Relaxed structures from a DFT study of interstitial Si at the Si core of the basal 90° Shockley partial in SiC (P63mc)

They can include metastable forms and reference structures, such as a clean host or a free molecule. Learned potentials proposed many of the starting structures, and made any amorphous part.

The defect in the dipole's cell (C448Si449), relaxed in r2SCAN:
897
Lattice="19.5527 -20.1928 -1.5565 17.7566 20.1928 1.5522 0 0 12.3107" pbc="T T T"
Si 8.976 -2.387 -0.184
C 8.892 -5.503 -0.063
C 17.581 -17.967 -0.004
Si 19.371 -17.343 -0.002
C 19.453 -15.45 -0.006
Si 15.94 -14.795 -0.004
Si 21.242 -14.825 -0.008
C 15.97 -12.905 -0.007
C 21.282 -12.923 -0.011
Si 14.205 -12.276 -0.01
Si 19.511 -12.29 -0.01
Si 24.852 -12.315 -0.019
C 14.204 -10.403 -0.012
C 19.52 -10.398 -0.011
C 24.865 -10.406 -0.015
Si 12.429 -9.791 -0.015
Si 17.742 -9.768 -0.011
Si 23.08 -9.766 -0.012
Si 28.439 -9.778 -0.016
C 12.412 -7.917 -0.02
C 17.72 -7.875 -0.011
C 23.066 -7.862 -0.011
C 28.454 -7.856 -0.01
Si 8.885 -7.351 -0.036
Si 14.172 -7.284 -0.013
Si 19.489 -7.242 -0.011
Si 24.847 -7.228 -0.013
Si 30.247 -7.227 -0.01
C 14.13 -5.407 -0.01
C 19.433 -5.351 -0.01
C 24.811 -5.334 -0.012
C 30.287 -5.318 -0.005
Si 10.646 -4.887 -0.02
Si 5.413 -4.811 -0.02
Si 26.645 -4.793 0.012
Si 15.873 -4.749 -0.008
Si 21.197 -4.705 -0.013
Si 32.104 -4.706 -0.002
C 10.654 -3.057 -0.009
C 5.496 -2.925 -0.017
C 15.77 -2.858 -0.001
C 21.067 -2.807 -0.016
C 32.211 -2.805 0.004
Si 13.986 -2.255 0.002
Si 3.797 -2.238 0.014
Si 19.25 -2.195 -0.008
Si 30.429 -2.142 -0.01
Si 24.409 -2.014 -0.014
C 13.78 -0.368 0.026
C 19.033 -0.308 -0.002
C 36.016 -0.306 0.006
C 30.71 -0.245 0.017
Si 26.578 -2.542 0.078
C 4.06 -0.346 0.076
Si 5.935 0.243 0.125
Si 11.988 0.227 0.07
Si 27.36 0.508 0.433
Si 9.405 0.202 1.202
C 8.075 -3.027 1.363
Si 25.123 0.515 1.354
C 8.965 2.092 1.414
C 20.235 -17.98 1.541
C 22.119 -15.467 1.533
C 16.809 -15.431 1.534
Si 23.919 -14.854 1.524
Si 18.586 -14.808 1.533
C 13.326 -12.879 1.532
C 18.624 -12.912 1.53
C 23.952 -12.943 1.523
Si 16.857 -12.281 1.53
Si 22.178 -12.298 1.528
C 11.549 -10.408 1.525
C 16.86 -10.398 1.528
C 22.19 -10.399 1.529
C 27.542 -10.421 1.523
Si 9.773 -9.803 1.52
Si 15.084 -9.777 1.527
Si 20.408 -9.764 1.529
Si 25.762 -9.765 1.525
C 9.766 -7.94 1.509
C 15.063 -7.895 1.526
C 20.389 -7.864 1.529
C 25.767 -7.845 1.528
Si 11.531 -7.325 1.525
Si 16.824 -7.258 1.529
Si 22.166 -7.228 1.527
Si 27.568 -7.226 1.545
C 6.26 -5.453 1.516
C 11.51 -5.464 1.529
C 16.771 -5.373 1.531
C 22.115 -5.332 1.527
Si 8.032 -4.876 1.457
Si 13.242 -4.788 1.529
Si 18.524 -4.726 1.53
Si 23.888 -4.673 1.52
Si 29.407 -4.671 1.543
C 2.898 -2.871 1.545
C 13.166 -2.898 1.541
C 18.404 -2.832 1.534
C 23.706 -2.77 1.55
Si 6.377 -2.357 1.528
Si 11.396 -2.312 1.525
Si 16.603 -2.217 1.541
Si 21.893 -2.171 1.544
Si 33.152 -2.183 1.545
C 21.669 -0.282 1.525
C 33.39 -0.287 1.537
Si 19.874 0.335 1.54
Si 35.179 0.332 1.544
C 14.375 2.176 1.549
C 19.709 2.227 1.539
C 24.92 2.37 1.53
Si 5.182 2.795 1.547
Si 10.749 2.753 1.515
Si 16.145 2.821 1.544
Si 21.447 2.883 1.536
C 5.247 4.694 1.537
C 10.686 4.654 1.53
C 16.062 4.711 1.54
C 21.384 4.764 1.542
Si 7.055 5.303 1.509
Si 12.467 5.31 1.538
Si 17.831 5.358 1.54
Si 23.136 5.419 1.545
Si 28.422 5.462 1.55
C 7.077 7.223 1.527
C 12.445 7.219 1.54
C 17.796 7.252 1.541
C 23.113 7.294 1.543
C 28.423 7.325 1.543
Si 10.656 7.844 1.538
Si 16.011 7.868 1.542
Si 21.337 7.895 1.541
Si 26.649 7.92 1.542
C 10.663 9.758 1.542
C 16.009 9.762 1.544
C 21.328 9.771 1.541
C 26.644 9.78 1.535
Si 14.232 10.396 1.544
Si 19.558 10.399 1.542
Si 24.868 10.388 1.537
C 14.259 12.301 1.549
C 19.576 12.288 1.545
C 24.868 12.254 1.534
Si 16.047 12.926 1.549
Si 21.35 12.901 1.542
C 21.395 14.782 1.545
C 27.588 -5.327 1.564
C 29.55 -2.767 1.585
C 11.153 -0.423 1.592
C 1.352 -0.317 1.558
C 16.383 -0.331 1.56
Si 3.156 0.302 1.573
Si 14.563 0.283 1.583
Si 29.999 0.41 1.603
C 3.354 2.193 1.555
C 30.096 2.302 1.575
Si 31.866 2.899 1.558
Si 26.658 3.001 1.591
C 31.923 4.783 1.551
C 26.659 4.855 1.569
C 16.108 14.819 1.553
Si 17.902 15.448 1.553
C 18.019 17.344 1.561
Si 16.272 17.99 1.561
Si 27.844 -1.988 1.81
C 6.746 -0.522 1.761
C 28.255 -0.164 1.907
C 8.279 -0.528 2.474
Si 8.81 -2.358 2.907
Si 8.884 -7.337 3.044
C 8.881 -5.478 3.02
Si 10.62 -4.832 3.049
Si 24.684 -2.114 3.031
C 24.415 -0.23 2.971
Si 22.553 0.368 3.029
Si 7.94 2.716 2.973
C 7.952 4.637 3.027
C 17.584 -17.964 3.078
Si 19.372 -17.341 3.078
C 19.453 -15.448 3.073
Si 15.953 -14.779 3.074
Si 21.241 -14.823 3.071
C 15.978 -12.896 3.071
C 21.281 -12.922 3.068
Si 14.209 -12.276 3.071
Si 19.511 -12.288 3.07
Si 24.854 -12.316 3.059
C 14.206 -10.404 3.068
C 19.52 -10.396 3.069
C 24.867 -10.405 3.064
Si 12.432 -9.794 3.064
Si 17.741 -9.768 3.069
Si 23.086 -9.757 3.066
Si 28.44 -9.779 3.068
C 12.418 -7.926 3.059
C 17.719 -7.875 3.068
C 28.458 -7.86 3.081
C 23.08 -7.844 3.066
Si 14.174 -7.285 3.063
Si 19.489 -7.242 3.068
Si 24.865 -7.198 3.063
Si 30.248 -7.222 3.08
C 14.133 -5.408 3.064
C 19.433 -5.353 3.07
C 24.84 -5.277 3.06
C 30.284 -5.303 3.093
Si 5.414 -4.816 3.066
Si 15.873 -4.748 3.07
Si 21.196 -4.707 3.068
Si 32.111 -4.707 3.084
Si 26.645 -4.631 3.069
C 5.502 -2.939 3.075
C 10.576 -2.938 3.056
C 15.766 -2.855 3.077
C 21.055 -2.812 3.082
C 32.235 -2.811 3.104
C 26.595 -2.698 3.118
Si 3.792 -2.247 3.084
Si 13.976 -2.249 3.085
Si 19.247 -2.199 3.079
Si 30.484 -2.115 3.11
C 13.693 -0.368 3.139
C 3.975 -0.349 3.116
C 19.04 -0.313 3.076
C 36.022 -0.304 3.093
C 30.864 -0.241 3.093
Si 5.767 0.24 3.15
Si 0.516 0.32 3.104
Si 17.239 0.312 3.087
Si 32.602 0.362 3.092
C 6.067 2.13 3.07
C 11.658 2.116 3.086
C 17.061 2.205 3.081
C 22.347 2.255 3.067
C 32.722 2.258 3.093
Si 2.489 2.83 3.098
Si 13.447 2.78 3.089
Si 18.813 2.847 3.076
Si 24.066 2.932 3.075
Si 34.494 2.872 3.088
Si 29.289 3.016 3.104
C 13.374 4.677 3.079
C 18.733 4.734 3.077
C 24.024 4.806 3.085
C 29.301 4.863 3.088
Si 9.757 5.273 3.065
Si 15.152 5.333 3.08
Si 20.489 5.383 3.077
Si 31.073 5.442 3.088
Si 25.772 5.462 3.093
C 9.758 7.199 3.075
C 15.122 7.235 3.08
C 20.458 7.27 3.079
C 25.764 7.324 3.084
Si 7.978 7.854 3.07
Si 13.334 7.854 3.081
Si 18.679 7.882 3.079
Si 23.989 7.916 3.079
Si 29.31 7.923 3.082
C 13.337 9.758 3.084
C 18.673 9.767 3.081
C 23.983 9.779 3.077
Si 11.559 10.406 3.084
Si 16.9 10.398 3.083
Si 22.211 10.397 3.079
C 11.581 12.325 3.091
C 16.925 12.295 3.086
C 22.219 12.275 3.08
Si 13.377 12.94 3.089
Si 18.704 12.918 3.085
Si 23.992 12.872 3.073
C 13.431 14.839 3.095
C 18.762 14.807 3.09
Si 20.546 15.429 3.086
Si 15.239 15.46 3.094
C 15.357 17.358 3.101
Si 18.923 17.979 3.1
Si 11.816 0.217 3.187
C 27.533 2.407 3.155
Si 27.916 0.621 3.525
Si 8.339 0.212 4.295
C 8.061 -3.007 4.497
Si 30.014 0.55 4.546
C 8.794 2.079 4.504
C 20.231 -17.979 4.618
Si 22.037 -17.36 4.618
C 22.117 -15.465 4.609
C 16.805 -15.435 4.614
Si 23.918 -14.852 4.6
Si 18.584 -14.81 4.613
C 13.32 -12.888 4.609
C 18.622 -12.914 4.61
C 23.952 -12.941 4.599
Si 16.856 -12.282 4.611
Si 22.178 -12.296 4.605
C 11.549 -10.408 4.603
C 16.859 -10.399 4.609
C 22.192 -10.394 4.605
C 27.54 -10.422 4.6
Si 9.773 -9.804 4.597
Si 15.084 -9.776 4.607
Si 20.41 -9.76 4.607
Si 25.763 -9.758 4.602
C 9.767 -7.942 4.583
C 15.062 -7.893 4.605
C 20.396 -7.858 4.607
C 25.767 -7.831 4.604
Si 11.529 -7.322 4.589
Si 16.824 -7.258 4.607
Si 22.174 -7.22 4.605
Si 27.558 -7.193 4.61
C 6.261 -5.46 4.598
C 11.508 -5.459 4.582
C 16.77 -5.373 4.609
C 22.131 -5.319 4.605
C 27.554 -5.26 4.62
Si 8.024 -4.867 4.556
Si 13.248 -4.799 4.603
Si 18.524 -4.727 4.609
Si 23.913 -4.662 4.603
Si 29.359 -4.618 4.614
C 2.902 -2.865 4.625
C 13.179 -2.92 4.612
C 18.4 -2.835 4.615
C 23.816 -2.751 4.598
C 29.366 -2.631 4.62
Si 11.414 -2.365 4.625
Si 6.381 -2.299 4.611
Si 16.603 -2.218 4.617
Si 21.951 -2.169 4.601
Si 33.168 -2.181 4.628
C 16.395 -0.333 4.621
C 21.716 -0.285 4.579
C 33.401 -0.286 4.638
Si 14.588 0.285 4.639
Si 19.894 0.332 4.601
Si 35.184 0.336 4.636
Si 25.104 0.41 4.569
C 3.368 2.188 4.641
C 14.391 2.178 4.622
C 19.713 2.224 4.61
C 24.947 2.305 4.614
C 30.157 2.407 4.637
Si 10.68 2.681 4.599
Si 5.201 2.78 4.631
Si 16.153 2.824 4.618
Si 21.453 2.872 4.605
Si 31.907 2.944 4.632
Si 26.65 3.015 4.645
C 10.653 4.614 4.61
C 5.254 4.685 4.618
C 16.066 4.713 4.617
C 21.385 4.758 4.612
C 31.944 4.814 4.626
C 26.65 4.864 4.639
Si 7.062 5.29 4.589
Si 12.45 5.29 4.615
Si 17.833 5.359 4.616
Si 23.129 5.428 4.611
Si 28.42 5.462 4.63
C 7.079 7.215 4.605
C 12.437 7.208 4.617
C 17.797 7.253 4.618
C 23.109 7.301 4.615
C 28.422 7.326 4.624
Si 10.654 7.844 4.615
Si 16.013 7.868 4.619
Si 21.334 7.898 4.616
Si 26.648 7.928 4.619
C 10.663 9.758 4.62
C 16.01 9.762 4.621
C 21.327 9.773 4.618
C 26.643 9.784 4.612
Si 14.234 10.397 4.622
Si 19.557 10.4 4.62
Si 24.868 10.393 4.614
C 14.262 12.302 4.626
C 19.575 12.288 4.623
C 24.869 12.261 4.611
Si 16.049 12.926 4.626
Si 21.349 12.902 4.62
C 16.111 14.819 4.631
C 21.394 14.781 4.623
Si 17.904 15.449 4.631
C 18.023 17.347 4.639
Si 16.276 17.991 4.641
Si 27.387 -2.08 4.682
C 6.595 -0.403 4.691
C 1.365 -0.317 4.654
Si 3.183 0.298 4.675
C 11.022 -0.536 4.835
C 26.855 -0.233 4.765
C 9.481 -0.556 5.514
Si 8.976 -2.387 5.971
Si 21.241 -14.825 6.149
C 15.967 -12.909 6.148
C 21.282 -12.922 6.145
Si 14.203 -12.279 6.149
Si 19.511 -12.289 6.148
Si 24.853 -12.313 6.136
C 14.203 -10.405 6.145
C 19.521 -10.396 6.146
C 24.867 -10.4 6.141
Si 12.429 -9.791 6.143
Si 17.743 -9.767 6.147
Si 23.086 -9.755 6.144
Si 28.438 -9.774 6.138
C 12.412 -7.918 6.137
C 17.722 -7.874 6.146
C 23.08 -7.843 6.145
C 28.454 -7.848 6.142
Si 8.885 -7.351 6.12
Si 14.171 -7.284 6.144
Si 19.492 -7.24 6.146
Si 24.864 -7.199 6.145
Si 30.248 -7.222 6.137
C 8.892 -5.503 6.093
C 14.129 -5.408 6.146
C 19.439 -5.349 6.146
C 24.837 -5.285 6.148
C 30.282 -5.303 6.134
Si 10.646 -4.888 6.136
Si 5.413 -4.811 6.136
Si 15.872 -4.75 6.148
Si 21.206 -4.702 6.144
Si 32.103 -4.702 6.147
C 10.653 -3.057 6.146
C 5.497 -2.925 6.139
C 21.086 -2.806 6.141
C 32.196 -2.796 6.146
Si 19.26 -2.197 6.146
Si 30.414 -2.116 6.141
C 19.046 -0.311 6.143
C 24.293 -0.232 6.122
C 30.71 -0.223 6.125
Si 22.501 0.366 6.135
C 11.685 2.118 6.141
C 22.334 2.258 6.143
Si 7.951 2.72 6.092
Si 24.041 2.961 6.131
C 7.956 4.64 6.127
C 24.015 4.826 6.143
Si 9.757 5.277 6.144
Si 7.977 7.854 6.147
C 17.573 -17.969 6.159
Si 19.367 -17.345 6.158
C 19.451 -15.451 6.153
Si 15.935 -14.799 6.151
Si 26.634 -4.638 6.175
C 15.766 -2.859 6.154
C 26.574 -2.705 6.221
Si 13.983 -2.256 6.157
Si 3.798 -2.238 6.17
Si 24.661 -2.115 6.17
C 13.778 -0.369 6.181
C 4.06 -0.345 6.233
C 36.015 -0.305 6.177
Si 11.986 0.226 6.225
Si 0.503 0.322 6.184
Si 17.232 0.311 6.16
Si 32.53 0.365 6.151
C 6.098 2.139 6.187
C 17.06 2.204 6.158
C 32.709 2.254 6.17
C 27.495 2.389 6.189
Si 13.46 2.792 6.152
Si 18.814 2.845 6.152
Si 34.487 2.867 6.17
Si 29.274 2.964 6.175
C 13.379 4.684 6.154
C 18.734 4.732 6.153
C 29.287 4.83 6.171
Si 15.156 5.336 6.154
Si 20.492 5.38 6.152
Si 31.063 5.428 6.165
Si 25.763 5.481 6.16
C 9.758 7.202 6.152
C 15.123 7.237 6.157
C 20.459 7.268 6.155
C 25.761 7.337 6.158
Si 13.334 7.853 6.155
Si 18.68 7.881 6.157
Si 23.985 7.92 6.154
Si 29.309 7.925 6.161
C 13.339 9.756 6.159
C 18.674 9.767 6.159
C 23.981 9.782 6.153
Si 11.561 10.402 6.159
Si 16.901 10.397 6.16
Si 22.209 10.398 6.156
C 11.588 12.318 6.164
C 16.926 12.295 6.164
C 22.219 12.275 6.158
Si 13.381 12.938 6.167
Si 18.705 12.919 6.163
Si 23.993 12.87 6.152
C 13.438 14.836 6.173
C 18.764 14.808 6.168
Si 20.547 15.431 6.166
Si 15.244 15.459 6.172
C 15.367 17.357 6.182
Si 18.926 17.98 6.182
Si 5.935 0.243 6.281
Si 27.258 0.569 6.375
Si 9.404 0.202 7.358
C 8.075 -3.028 7.519
Si 8.032 -4.876 7.613
Si 25.025 0.589 7.643
C 8.965 2.092 7.569
C 20.231 -17.982 7.698
C 22.118 -15.468 7.689
C 16.795 -15.441 7.691
Si 23.918 -14.854 7.679
Si 18.577 -14.813 7.689
C 13.32 -12.894 7.687
C 18.619 -12.916 7.686
C 23.952 -12.942 7.677
Si 16.852 -12.288 7.686
Si 22.178 -12.296 7.683
C 11.549 -10.412 7.682
C 16.858 -10.403 7.684
C 22.192 -10.394 7.683
C 27.541 -10.421 7.675
Si 9.773 -9.805 7.678
Si 15.084 -9.779 7.684
Si 20.41 -9.761 7.684
Si 25.763 -9.759 7.68
C 9.766 -7.942 7.666
C 15.063 -7.896 7.681
C 20.395 -7.86 7.685
C 25.769 -7.835 7.683
Si 11.53 -7.325 7.681
Si 16.824 -7.258 7.684
Si 22.173 -7.221 7.684
Si 27.563 -7.204 7.684
C 6.26 -5.454 7.672
C 11.509 -5.465 7.684
C 16.771 -5.373 7.685
C 22.127 -5.323 7.685
C 27.578 -5.29 7.688
Si 13.241 -4.788 7.684
Si 18.525 -4.726 7.684
Si 23.906 -4.664 7.689
Si 29.407 -4.681 7.687
C 2.899 -2.871 7.701
C 13.165 -2.898 7.696
C 18.401 -2.832 7.681
C 23.79 -2.765 7.693
C 29.487 -2.778 7.685
Si 6.377 -2.358 7.683
Si 11.395 -2.312 7.681
Si 16.601 -2.217 7.692
Si 21.938 -2.167 7.684
Si 33.143 -2.184 7.692
Si 27.684 -2.139 7.684
C 11.153 -0.423 7.747
C 1.352 -0.318 7.718
C 16.383 -0.331 7.708
C 21.669 -0.284 7.669
C 28.22 -0.267 7.676
C 33.338 -0.285 7.708
Si 3.157 0.302 7.73
Si 14.563 0.283 7.735
Si 19.874 0.333 7.683
Si 35.154 0.333 7.71
Si 29.953 0.39 7.701
C 3.354 2.193 7.713
C 14.376 2.176 7.703
C 19.71 2.226 7.689
C 30.081 2.279 7.707
C 24.879 2.436 7.688
Si 5.182 2.795 7.703
Si 10.749 2.754 7.67
Si 16.146 2.821 7.697
Si 21.449 2.878 7.686
Si 31.856 2.889 7.707
Si 26.622 3.074 7.696
C 5.247 4.694 7.693
C 10.686 4.655 7.686
C 16.063 4.711 7.694
C 21.385 4.762 7.69
C 31.915 4.774 7.704
C 26.645 4.899 7.7
Si 7.054 5.303 7.665
Si 12.467 5.311 7.693
Si 17.832 5.357 7.693
Si 23.132 5.426 7.692
Si 28.422 5.465 7.706
C 7.076 7.222 7.682
C 12.444 7.219 7.695
C 17.797 7.252 7.695
C 23.112 7.3 7.694
C 28.424 7.327 7.7
Si 10.655 7.844 7.692
Si 16.012 7.868 7.696
Si 21.336 7.897 7.694
Si 26.647 7.923 7.701
C 10.662 9.759 7.696
C 16.011 9.761 7.699
C 21.328 9.773 7.695
C 26.644 9.782 7.692
Si 14.234 10.394 7.699
Si 19.558 10.4 7.698
Si 24.867 10.389 7.693
C 14.263 12.299 7.703
C 19.576 12.289 7.701
C 24.867 12.255 7.69
Si 16.049 12.925 7.704
Si 21.35 12.902 7.698
C 16.111 14.818 7.709
C 21.395 14.783 7.701
Si 17.904 15.448 7.709
C 18.023 17.345 7.718
Si 16.278 17.991 7.719
C 6.747 -0.523 7.916
C 8.279 -0.528 8.63
Si 27.219 0.628 8.909
Si 8.81 -2.358 9.062
Si 7.94 2.716 9.129
C 17.568 -17.97 9.232
Si 19.362 -17.345 9.232
C 19.448 -15.452 9.228
Si 15.933 -14.799 9.229
Si 21.238 -14.825 9.225
C 15.968 -12.91 9.226
C 21.279 -12.923 9.221
Si 14.203 -12.283 9.226
Si 19.509 -12.29 9.223
Si 24.854 -12.317 9.213
C 14.205 -10.409 9.222
C 19.519 -10.398 9.222
C 24.868 -10.405 9.217
Si 12.432 -9.796 9.22
Si 17.741 -9.769 9.223
Si 23.088 -9.756 9.221
Si 28.44 -9.78 9.214
C 12.419 -7.928 9.214
C 17.72 -7.876 9.222
C 28.458 -7.863 9.216
C 23.083 -7.842 9.223
Si 8.884 -7.339 9.2
Si 14.174 -7.285 9.218
Si 19.489 -7.242 9.223
Si 24.87 -7.195 9.224
Si 30.251 -7.235 9.222
C 8.881 -5.479 9.175
C 14.133 -5.408 9.219
C 19.433 -5.352 9.223
C 24.851 -5.273 9.224
C 30.292 -5.333 9.226
Si 5.414 -4.817 9.221
Si 10.62 -4.832 9.204
Si 15.873 -4.747 9.224
Si 21.197 -4.705 9.221
Si 32.107 -4.713 9.228
Si 26.664 -4.621 9.22
C 5.502 -2.94 9.23
C 10.576 -2.938 9.211
C 15.766 -2.854 9.23
C 21.054 -2.811 9.207
C 32.226 -2.811 9.226
C 26.651 -2.687 9.158
Si 3.792 -2.248 9.24
Si 13.976 -2.249 9.239
Si 19.245 -2.196 9.218
Si 30.456 -2.158 9.237
Si 24.705 -2.087 9.211
C 19.028 -0.311 9.219
C 36.008 -0.306 9.248
C 24.285 -0.211 9.171
Si 17.233 0.313 9.235
Si 22.486 0.374 9.203
C 6.068 2.129 9.226
C 11.658 2.117 9.241
C 17.059 2.206 9.233
C 22.323 2.266 9.228
C 27.485 2.415 9.2
Si 13.448 2.78 9.243
Si 18.811 2.849 9.228
Si 34.469 2.861 9.247
Si 24.03 2.974 9.244
Si 29.255 2.955 9.236
C 7.953 4.637 9.182
C 13.374 4.677 9.234
C 18.733 4.735 9.231
C 24.012 4.834 9.241
C 29.287 4.822 9.24
Si 9.757 5.273 9.22
Si 15.153 5.333 9.235
Si 20.49 5.385 9.23
Si 31.057 5.42 9.243
C 9.758 7.2 9.23
C 15.123 7.235 9.235
C 20.459 7.271 9.232
C 25.765 7.321 9.244
Si 7.977 7.854 9.224
Si 13.334 7.853 9.236
Si 18.68 7.882 9.234
Si 23.989 7.913 9.237
Si 29.308 7.918 9.24
C 13.338 9.757 9.238
C 18.673 9.767 9.236
C 23.983 9.777 9.232
Si 11.56 10.404 9.234
Si 16.9 10.397 9.238
Si 22.211 10.396 9.234
C 11.584 12.321 9.234
C 16.925 12.295 9.242
C 22.219 12.274 9.236
Si 13.378 12.939 9.239
Si 18.705 12.918 9.241
Si 23.993 12.871 9.229
C 13.432 14.839 9.242
C 18.763 14.807 9.246
Si 20.546 15.428 9.243
Si 15.238 15.462 9.246
C 15.352 17.362 9.249
C 3.977 -0.35 9.271
C 13.694 -0.368 9.293
C 30.692 -0.253 9.274
Si 5.769 0.239 9.305
Si 11.817 0.217 9.342
Si 0.508 0.319 9.259
Si 32.503 0.352 9.26
C 32.684 2.243 9.25
Si 2.487 2.829 9.254
Si 25.771 5.457 9.257
Si 18.923 17.978 9.257
C 26.723 -0.136 10.418
Si 8.34 0.212 10.45
Si 27.688 -1.921 10.624
C 9.767 -7.944 10.738
Si 11.53 -7.323 10.744
C 11.508 -5.459 10.737
C 27.577 -5.31 10.75
Si 8.024 -4.867 10.712
C 8.061 -3.007 10.652
C 23.742 -2.755 10.718
C 29.496 -2.76 10.736
Si 21.903 -2.164 10.734
C 21.644 -0.279 10.737
Si 25.044 0.473 10.729
C 8.795 2.079 10.659
Si 7.062 5.29 10.744
C 20.23 -17.98 10.769
Si 22.037 -17.361 10.771
C 22.117 -15.466 10.762
C 16.798 -15.44 10.768
Si 23.918 -14.852 10.754
Si 18.579 -14.813 10.766
C 13.32 -12.894 10.766
C 18.62 -12.916 10.763
C 23.952 -12.942 10.753
Si 16.853 -12.286 10.764
Si 22.177 -12.299 10.758
C 11.549 -10.413 10.758
C 16.858 -10.402 10.762
C 22.19 -10.399 10.757
C 27.542 -10.423 10.753
Si 9.774 -9.806 10.752
Si 15.084 -9.777 10.76
Si 20.409 -9.763 10.76
Si 25.763 -9.765 10.756
C 15.062 -7.893 10.759
C 20.392 -7.861 10.76
C 25.767 -7.845 10.759
Si 16.824 -7.258 10.761
Si 22.17 -7.224 10.761
Si 27.564 -7.218 10.751
C 6.261 -5.461 10.753
C 16.77 -5.372 10.763
C 22.123 -5.325 10.76
Si 13.248 -4.799 10.758
Si 18.523 -4.726 10.762
Si 23.903 -4.664 10.759
Si 29.393 -4.659 10.76
C 2.9 -2.865 10.78
C 13.181 -2.919 10.767
C 18.402 -2.832 10.763
Si 11.415 -2.365 10.781
Si 6.381 -2.299 10.766
Si 16.604 -2.217 10.769
Si 33.148 -2.188 10.776
C 6.596 -0.403 10.846
C 1.366 -0.318 10.805
C 16.396 -0.331 10.776
C 33.357 -0.292 10.784
Si 3.184 0.297 10.828
Si 14.588 0.285 10.794
Si 19.858 0.335 10.755
Si 35.157 0.331 10.785
Si 29.845 0.445 10.82
C 3.368 2.187 10.795
C 14.391 2.178 10.777
C 19.699 2.229 10.768
C 24.898 2.35 10.768
C 30.065 2.315 10.788
Si 10.68 2.681 10.754
Si 5.202 2.78 10.786
Si 16.152 2.825 10.773
Si 21.436 2.887 10.765
Si 26.646 2.938 10.808
Si 31.842 2.896 10.787
C 10.653 4.614 10.765
C 5.254 4.684 10.773
C 16.067 4.713 10.772
C 21.38 4.768 10.769
C 26.658 4.816 10.789
C 31.916 4.779 10.783
Si 12.45 5.29 10.771
Si 17.834 5.359 10.771
Si 23.128 5.432 10.778
Si 28.418 5.436 10.786
C 7.079 7.215 10.759
C 12.437 7.208 10.772
C 17.798 7.253 10.773
C 23.109 7.302 10.776
C 28.423 7.308 10.778
Si 10.654 7.844 10.769
Si 16.013 7.868 10.774
Si 21.334 7.898 10.774
Si 26.65 7.917 10.779
C 10.664 9.758 10.773
C 16.01 9.762 10.776
C 21.327 9.773 10.773
C 26.644 9.777 10.77
Si 14.233 10.397 10.776
Si 19.557 10.399 10.776
Si 24.869 10.388 10.77
C 14.26 12.303 10.78
C 19.575 12.288 10.779
C 24.869 12.257 10.767
Si 16.047 12.927 10.781
Si 21.35 12.9 10.776
C 16.107 14.821 10.785
C 21.394 14.78 10.779
Si 17.902 15.45 10.786
C 18.017 17.348 10.794
Si 16.268 17.99 10.794
C 11.024 -0.536 10.991
C 28.102 -0.149 11.153
C 9.482 -0.556 11.669
C 24.171 -0.172 12.237
Si 7.952 2.72 12.247
Si 0.504 0.321 12.331
Si 17.226 0.312 12.321
Si 22.434 0.402 12.278
Si 32.52 0.352 12.322
C 6.099 2.139 12.341
C 11.685 2.118 12.297
C 17.056 2.205 12.316
C 32.688 2.245 12.323
C 22.312 2.283 12.303
Si 13.46 2.791 12.307
Si 18.81 2.847 12.311
Si 29.247 2.944 12.344
Si 34.473 2.862 12.322
Si 24.043 2.955 12.304
C 7.957 4.64 12.282
C 13.379 4.684 12.31
C 18.732 4.734 12.311
C 24.016 4.82 12.314
C 29.287 4.817 12.33
Si 9.758 5.277 12.3
Si 15.156 5.336 12.31
Si 20.49 5.383 12.312
Si 25.778 5.44 12.325
Si 31.057 5.419 12.323
C 9.759 7.202 12.307
C 15.124 7.236 12.312
C 20.459 7.27 12.313
C 25.768 7.31 12.316
Si 7.978 7.854 12.301
Si 13.335 7.853 12.31
Si 18.679 7.882 12.313
Si 23.992 7.909 12.314
Si 29.308 7.917 12.314
C 13.338 9.756 12.314
C 18.673 9.767 12.314
C 23.985 9.774 12.31
Si 11.56 10.401 12.314
Si 16.9 10.398 12.316
Si 22.212 10.394 12.312
C 11.585 12.316 12.319
C 16.924 12.296 12.319
C 22.22 12.272 12.313
Si 13.377 12.938 12.321
Si 18.704 12.919 12.318
Si 23.994 12.868 12.308
C 13.433 14.837 12.325
C 18.762 14.808 12.323
Si 20.546 15.431 12.321
Si 15.238 15.46 12.326
C 15.355 17.359 12.332
Si 18.923 17.979 12.336
C 27.494 2.359 12.385
